Relaxed crystal structures

Mg24ScAl15N32 (P1), relaxed in r2SCANh:
{"group": "P1", "cell": {"a": 9.043, "b": 9.883, "c": 9.069, "alpha": 89.77, "beta": 105.59, "gamma": 89.82}, "sites": [["Mg", "1a", 0.6744, 0, 0.5756], ["Mg", "1a", 0.3253, -0.0016, 0.4228], ["Mg", "1a", 0.7063, 0.8856, 0.3307], ["Mg", "1a", 0.3031, 0.1037, 0.6765], ["Mg", "1a", 0.9214, 0.1084, 0.5439], ["Mg", "1a", 0.0812, 0.8862, 0.4528], ["Mg", "1a", 0.4304, 0.5005, 0.833], ["Mg", "1a", 0.0793, 0.5018, 0.6855], ["Mg", "1a", 0.4664, 0.3909, 0.5876], ["Mg", "1a", 0.0479, 0.6179, 0.924], ["Mg", "1a", 0.6757, 0.6142, 0.7987], ["Mg", "1a", 0.8316, 0.3874, 0.7063], ["Mg", "1a", 0.1773, -0.0034, 0.073], ["Mg", "1a", 0.8286, -0.0005, 0.9243], ["Mg", "1a", 0.2061, 0.881, 0.8285], ["Mg", "1a", 0.7996, 0.1107, 0.1729], ["Mg", "1a", 0.4254, 0.1108, 0.05], ["Mg", "1a", 0.5811, 0.8885, 0.9542], ["Mg", "1a", 0.9193, 0.5002, 0.3192], ["Mg", "1a", 0.5779, 0.4991, 0.1752], ["Mg", "1a", 0.9539, 0.3873, 0.0729], ["Mg", "1a", 0.5474, 0.6123, 0.4211], ["Mg", "1a", 0.1706, 0.6111, 0.2911], ["Mg", "1a", 0.3321, 0.3886, 0.2033], ["Sc", "1a", 0.1236, 0.3173, 0.4911], ["Al", "1a", 0.8884, 0.6859, 0.5102], ["Al", "1a", 0.2631, 0.6856, 0.6347], ["Al", "1a", 0.7396, 0.3093, 0.3666], ["Al", "1a", 0.8674, 0.8105, 0.7401], ["Al", "1a", 0.6386, 0.1885, 0.7609], ["Al", "1a", 0.0122, 0.1878, 0.882], ["Al", "1a", 0.4939, 0.8092, 0.6158], ["Al", "1a", 0.6187, 0.308, 0.9939], ["Al", "1a", 0.3878, 0.6904, 0.0109], ["Al", "1a", 0.7592, 0.6911, 0.135], ["Al", "1a", 0.248, 0.3094, 0.8706], ["Al", "1a", 0.3678, 0.8095, 0.2421], ["Al", "1a", 0.1355, 0.1872, 0.2511], ["Al", "1a", 0.508, 0.1893, 0.3862], ["Al", "1a", 0.9915, 0.8109, 0.1156], ["N", "1a", 0.8884, 0.8771, 0.5479], ["N", "1a", 0.1154, 0.1107, 0.4459], ["N", "1a", 0.7014, 0.1186, 0.3658], ["N", "1a", 0.3006, 0.8772, 0.6348], ["N", "1a", 0.2788, 0.3662, 0.6869], ["N", "1a", 0.7404, 0.6423, 0.3297], ["N", "1a", 0.0835, 0.6335, 0.4896], ["N", "1a", 0.9123, 0.3618, 0.5135], ["N", "1a", 0.6429, 0.3788, 0.8039], ["N", "1a", 0.8692, 0.6202, 0.704], ["N", "1a", 0.4578, 0.6192, 0.6178], ["N", "1a", 0.0514, 0.3783, 0.8828], ["N", "1a", 0.0135, 0.856, 0.9208], ["N", "1a", 0.4904, 0.1414, 0.5816], ["N", "1a", 0.8319, 0.1388, 0.7377], ["N", "1a", 0.673, 0.8578, 0.7619], ["N", "1a", 0.3876, 0.8798, 0.0495], ["N", "1a", 0.6174, 0.1184, 0.9522], ["N", "1a", 0.2063, 0.1188, 0.8659], ["N", "1a", 0.7995, 0.8805, 0.1356], ["N", "1a", 0.764, 0.3564, 0.1727], ["N", "1a", 0.2411, 0.6448, 0.8313], ["N", "1a", 0.5814, 0.6417, 0.9896], ["N", "1a", 0.4264, 0.3564, 0.0183], ["N", "1a", 0.1346, 0.3806, 0.2771], ["N", "1a", 0.3685, 0.62, 0.2021], ["N", "1a", 0.9502, 0.621, 0.1139], ["N", "1a", 0.547, 0.3794, 0.3857], ["N", "1a", 0.5133, 0.8571, 0.4215], ["N", "1a", 0.9895, 0.1376, 0.075], ["N", "1a", 0.3316, 0.1375, 0.2391], ["N", "1a", 0.1722, 0.8542, 0.2607]]}

Mg24InAl15N32 (P1), relaxed in r2SCANh:
{"group": "P1", "cell": {"a": 9.031, "b": 9.944, "c": 9.056, "alpha": 89.7, "beta": 105.49, "gamma": 89.75}, "sites": [["Mg", "1a", 0.6744, 0, 0.5756], ["Mg", "1a", 0.3255, -0.0021, 0.4203], ["Mg", "1a", 0.7081, 0.8841, 0.3309], ["Mg", "1a", 0.3079, 0.0962, 0.6788], ["Mg", "1a", 0.9235, 0.0992, 0.5427], ["Mg", "1a", 0.0839, 0.8797, 0.4529], ["Mg", "1a", 0.4341, 0.5017, 0.8349], ["Mg", "1a", 0.0814, 0.5027, 0.6837], ["Mg", "1a", 0.4693, 0.3915, 0.5889], ["Mg", "1a", 0.0498, 0.6181, 0.9235], ["Mg", "1a", 0.6786, 0.6156, 0.7993], ["Mg", "1a", 0.8343, 0.389, 0.7077], ["Mg", "1a", 0.1788, -0.0034, 0.0726], ["Mg", "1a", 0.8309, 0, 0.9239], ["Mg", "1a", 0.2086, 0.8773, 0.8299], ["Mg", "1a", 0.8026, 0.1095, 0.1739], ["Mg", "1a", 0.4278, 0.1101, 0.0502], ["Mg", "1a", 0.5839, 0.8882, 0.9548], ["Mg", "1a", 0.9232, 0.4991, 0.3215], ["Mg", "1a", 0.5816, 0.4989, 0.1756], ["Mg", "1a", 0.9538, 0.3874, 0.0718], ["Mg", "1a", 0.5494, 0.6118, 0.4211], ["Mg", "1a", 0.1724, 0.6117, 0.2903], ["Mg", "1a", 0.3354, 0.3885, 0.2046], ["In", "1a", 0.1281, 0.312, 0.4963], ["Al", "1a", 0.8897, 0.6854, 0.5107], ["Al", "1a", 0.2666, 0.6854, 0.6359], ["Al", "1a", 0.7421, 0.3091, 0.3675], ["Al", "1a", 0.8692, 0.8111, 0.7402], ["Al", "1a", 0.6413, 0.1888, 0.7608], ["Al", "1a", 0.0141, 0.1877, 0.8808], ["Al", "1a", 0.4964, 0.8091, 0.6158], ["Al", "1a", 0.6211, 0.3073, 0.9946], ["Al", "1a", 0.3911, 0.6902, 0.012], ["Al", "1a", 0.7621, 0.691, 0.1358], ["Al", "1a", 0.2507, 0.3094, 0.8716], ["Al", "1a", 0.37, 0.8091, 0.2422], ["Al", "1a", 0.1365, 0.1873, 0.2499], ["Al", "1a", 0.5099, 0.1894, 0.3869], ["Al", "1a", 0.9935, 0.8109, 0.1149], ["N", "1a", 0.889, 0.8761, 0.5473], ["N", "1a", 0.114, 0.1018, 0.4404], ["N", "1a", 0.7041, 0.1192, 0.3668], ["N", "1a", 0.3035, 0.876, 0.6365], ["N", "1a", 0.2859, 0.3707, 0.6914], ["N", "1a", 0.7421, 0.6426, 0.33], ["N", "1a", 0.0863, 0.6385, 0.4896], ["N", "1a", 0.9092, 0.3718, 0.5131], ["N", "1a", 0.6464, 0.3781, 0.8046], ["N", "1a", 0.8718, 0.6219, 0.7059], ["N", "1a", 0.4615, 0.62, 0.6185], ["N", "1a", 0.0532, 0.3774, 0.8821], ["N", "1a", 0.0155, 0.857, 0.9203], ["N", "1a", 0.4915, 0.1411, 0.5824], ["N", "1a", 0.8344, 0.1376, 0.7364], ["N", "1a", 0.6747, 0.8583, 0.7621], ["N", "1a", 0.39, 0.8791, 0.0495], ["N", "1a", 0.6197, 0.1186, 0.9526], ["N", "1a", 0.2093, 0.1197, 0.8652], ["N", "1a", 0.8013, 0.8798, 0.1355], ["N", "1a", 0.7664, 0.3561, 0.1731], ["N", "1a", 0.2438, 0.6453, 0.8327], ["N", "1a", 0.5845, 0.6412, 0.9902], ["N", "1a", 0.4288, 0.3574, 0.0184], ["N", "1a", 0.1355, 0.3811, 0.2743], ["N", "1a", 0.3716, 0.6204, 0.2032], ["N", "1a", 0.9528, 0.6218, 0.1135], ["N", "1a", 0.5487, 0.3786, 0.3864], ["N", "1a", 0.5147, 0.858, 0.4213], ["N", "1a", 0.9913, 0.1373, 0.0739], ["N", "1a", 0.3336, 0.138, 0.2391], ["N", "1a", 0.1743, 0.8537, 0.2597]]}

Mg24Al15SbN32 (P1), relaxed in r2SCANh:
{"group": "P1", "cell": {"a": 9, "b": 9.866, "c": 9.153, "alpha": 90.14, "beta": 105.26, "gamma": 89.57}, "sites": [["Mg", "1a", 0.6744, 0, 0.5756], ["Mg", "1a", 0.3183, 0.0059, 0.4241], ["Mg", "1a", 0.7037, 0.8833, 0.3335], ["Mg", "1a", 0.3076, 0.1042, 0.6919], ["Mg", "1a", 0.9238, 0.1179, 0.5418], ["Mg", "1a", 0.0793, 0.878, 0.4571], ["Mg", "1a", 0.4239, 0.4972, 0.8412], ["Mg", "1a", 0.0768, 0.4935, 0.6882], ["Mg", "1a", 0.4646, 0.3939, 0.5922], ["Mg", "1a", 0.0392, 0.6191, 0.9208], ["Mg", "1a", 0.6682, 0.6139, 0.7994], ["Mg", "1a", 0.826, 0.3837, 0.7003], ["Mg", "1a", 0.1699, -0.0081, 0.0716], ["Mg", "1a", 0.8185, -0.0056, 0.9187], ["Mg", "1a", 0.1993, 0.879, 0.8296], ["Mg", "1a", 0.7897, 0.1034, 0.1682], ["Mg", "1a", 0.4195, 0.1072, 0.0566], ["Mg", "1a", 0.5729, 0.8836, 0.9549], ["Mg", "1a", 0.9196, 0.4933, 0.3117], ["Mg", "1a", 0.573, 0.4965, 0.1794], ["Mg", "1a", 0.9261, 0.3948, 0.053], ["Mg", "1a", 0.5448, 0.6113, 0.4241], ["Mg", "1a", 0.1611, 0.6148, 0.2836], ["Mg", "1a", 0.3264, 0.3863, 0.2142], ["Sb", "1a", 0.1635, 0.326, 0.4857], ["Al", "1a", 0.8854, 0.68, 0.5084], ["Al", "1a", 0.26, 0.6831, 0.6384], ["Al", "1a", 0.7432, 0.3062, 0.3635], ["Al", "1a", 0.8615, 0.8062, 0.7364], ["Al", "1a", 0.6332, 0.1878, 0.7616], ["Al", "1a", 0.0024, 0.1829, 0.8816], ["Al", "1a", 0.4881, 0.8104, 0.6157], ["Al", "1a", 0.6083, 0.3041, 0.9957], ["Al", "1a", 0.3803, 0.6884, 0.0152], ["Al", "1a", 0.7516, 0.6894, 0.1357], ["Al", "1a", 0.2384, 0.3064, 0.8887], ["Al", "1a", 0.3624, 0.8097, 0.2461], ["Al", "1a", 0.1188, 0.1893, 0.2364], ["Al", "1a", 0.5067, 0.1919, 0.3916], ["Al", "1a", 0.9809, 0.8124, 0.1132], ["N", "1a", 0.8842, 0.8729, 0.5474], ["N", "1a", 0.1125, 0.1172, 0.442], ["N", "1a", 0.7001, 0.1177, 0.3669], ["N", "1a", 0.2941, 0.8769, 0.6376], ["N", "1a", 0.2749, 0.3577, 0.7125], ["N", "1a", 0.7378, 0.6388, 0.3295], ["N", "1a", 0.0833, 0.6325, 0.4895], ["N", "1a", 0.931, 0.3551, 0.5069], ["N", "1a", 0.6396, 0.3774, 0.8098], ["N", "1a", 0.8625, 0.6148, 0.6995], ["N", "1a", 0.4549, 0.6186, 0.6214], ["N", "1a", 0.0364, 0.3739, 0.8788], ["N", "1a", 0.0051, 0.8509, 0.9181], ["N", "1a", 0.4877, 0.1394, 0.5843], ["N", "1a", 0.8258, 0.1385, 0.7333], ["N", "1a", 0.6676, 0.8555, 0.7614], ["N", "1a", 0.3799, 0.878, 0.0535], ["N", "1a", 0.6061, 0.1154, 0.9486], ["N", "1a", 0.2007, 0.1144, 0.8745], ["N", "1a", 0.7878, 0.8794, 0.1343], ["N", "1a", 0.7549, 0.3532, 0.1697], ["N", "1a", 0.2358, 0.6431, 0.8337], ["N", "1a", 0.574, 0.64, 0.9917], ["N", "1a", 0.4195, 0.3551, 0.0288], ["N", "1a", 0.1028, 0.3815, 0.242], ["N", "1a", 0.3647, 0.6191, 0.207], ["N", "1a", 0.9404, 0.6232, 0.1084], ["N", "1a", 0.5575, 0.3804, 0.3963], ["N", "1a", 0.5076, 0.8575, 0.4231], ["N", "1a", 0.978, 0.1249, 0.0693], ["N", "1a", 0.326, 0.1438, 0.2433], ["N", "1a", 0.1628, 0.8541, 0.2599]]}

Mg24Al15SbN32 (P1), no spin, relaxed in r2SCANh:
{"group": "P1", "cell": {"a": 9, "b": 9.974, "c": 9.087, "alpha": 89.49, "beta": 105.93, "gamma": 88.99}, "sites": [["Mg", "1a", 0.6744, 0, 0.5756], ["Mg", "1a", 0.3173, 0.0024, 0.4243], ["Mg", "1a", 0.7038, 0.8887, 0.3273], ["Mg", "1a", 0.3628, 0.0854, 0.7252], ["Mg", "1a", 0.9207, 0.0885, 0.5369], ["Mg", "1a", 0.0725, 0.8785, 0.436], ["Mg", "1a", 0.442, 0.5085, 0.8419], ["Mg", "1a", 0.0875, 0.5081, 0.6767], ["Mg", "1a", 0.4693, 0.4033, 0.59], ["Mg", "1a", 0.0585, 0.6101, 0.9237], ["Mg", "1a", 0.6843, 0.6181, 0.8015], ["Mg", "1a", 0.8402, 0.3952, 0.7033], ["Mg", "1a", 0.1815, -0.0005, 0.0703], ["Mg", "1a", 0.8328, 0.0077, 0.919], ["Mg", "1a", 0.2081, 0.8773, 0.8275], ["Mg", "1a", 0.8394, 0.0957, 0.1982], ["Mg", "1a", 0.4369, 0.1115, 0.0634], ["Mg", "1a", 0.5929, 0.8859, 0.959], ["Mg", "1a", 0.9405, 0.4917, 0.3294], ["Mg", "1a", 0.5881, 0.4982, 0.1779], ["Mg", "1a", 0.9489, 0.3867, 0.0661], ["Mg", "1a", 0.5565, 0.6133, 0.4221], ["Mg", "1a", 0.1786, 0.6228, 0.2947], ["Mg", "1a", 0.3389, 0.3896, 0.2114], ["Sb", "1a", 0.1462, 0.2762, 0.5204], ["Al", "1a", 0.8913, 0.6885, 0.5086], ["Al", "1a", 0.2704, 0.6905, 0.6368], ["Al", "1a", 0.7495, 0.3039, 0.3661], ["Al", "1a", 0.8715, 0.8106, 0.74], ["Al", "1a", 0.65, 0.1975, 0.7558], ["Al", "1a", 0.0216, 0.1923, 0.8727], ["Al", "1a", 0.4996, 0.8113, 0.6147], ["Al", "1a", 0.6266, 0.3031, 0.9972], ["Al", "1a", 0.3967, 0.6948, 0.0156], ["Al", "1a", 0.7704, 0.688, 0.1401], ["Al", "1a", 0.2588, 0.3169, 0.8739], ["Al", "1a", 0.3742, 0.8119, 0.2442], ["Al", "1a", 0.1282, 0.1878, 0.2409], ["Al", "1a", 0.5113, 0.1915, 0.3907], ["Al", "1a", 0.9967, 0.8097, 0.108], ["N", "1a", 0.886, 0.8756, 0.5466], ["N", "1a", 0.0491, 0.0862, 0.377], ["N", "1a", 0.6992, 0.118, 0.3627], ["N", "1a", 0.3055, 0.8829, 0.6347], ["N", "1a", 0.2849, 0.3955, 0.6928], ["N", "1a", 0.7481, 0.6379, 0.3311], ["N", "1a", 0.0894, 0.646, 0.4888], ["N", "1a", 0.9308, 0.3623, 0.5142], ["N", "1a", 0.6544, 0.3821, 0.8082], ["N", "1a", 0.8754, 0.6212, 0.7028], ["N", "1a", 0.4665, 0.6249, 0.6184], ["N", "1a", 0.0591, 0.3832, 0.8825], ["N", "1a", 0.0172, 0.8618, 0.9172], ["N", "1a", 0.4969, 0.1437, 0.5846], ["N", "1a", 0.84, 0.1417, 0.7291], ["N", "1a", 0.6774, 0.859, 0.7628], ["N", "1a", 0.3976, 0.8824, 0.054], ["N", "1a", 0.6096, 0.1186, 0.9362], ["N", "1a", 0.2223, 0.1266, 0.8718], ["N", "1a", 0.8066, 0.8768, 0.1372], ["N", "1a", 0.7725, 0.3554, 0.1749], ["N", "1a", 0.2487, 0.6556, 0.8346], ["N", "1a", 0.5906, 0.6438, 0.9927], ["N", "1a", 0.4356, 0.3604, 0.0239], ["N", "1a", 0.1416, 0.3742, 0.3014], ["N", "1a", 0.3769, 0.6214, 0.2054], ["N", "1a", 0.9609, 0.6192, 0.1123], ["N", "1a", 0.5586, 0.3796, 0.3933], ["N", "1a", 0.5169, 0.8608, 0.4223], ["N", "1a", 0.9907, 0.146, 0.0585], ["N", "1a", 0.3318, 0.1415, 0.2441], ["N", "1a", 0.1769, 0.8499, 0.2554]]}
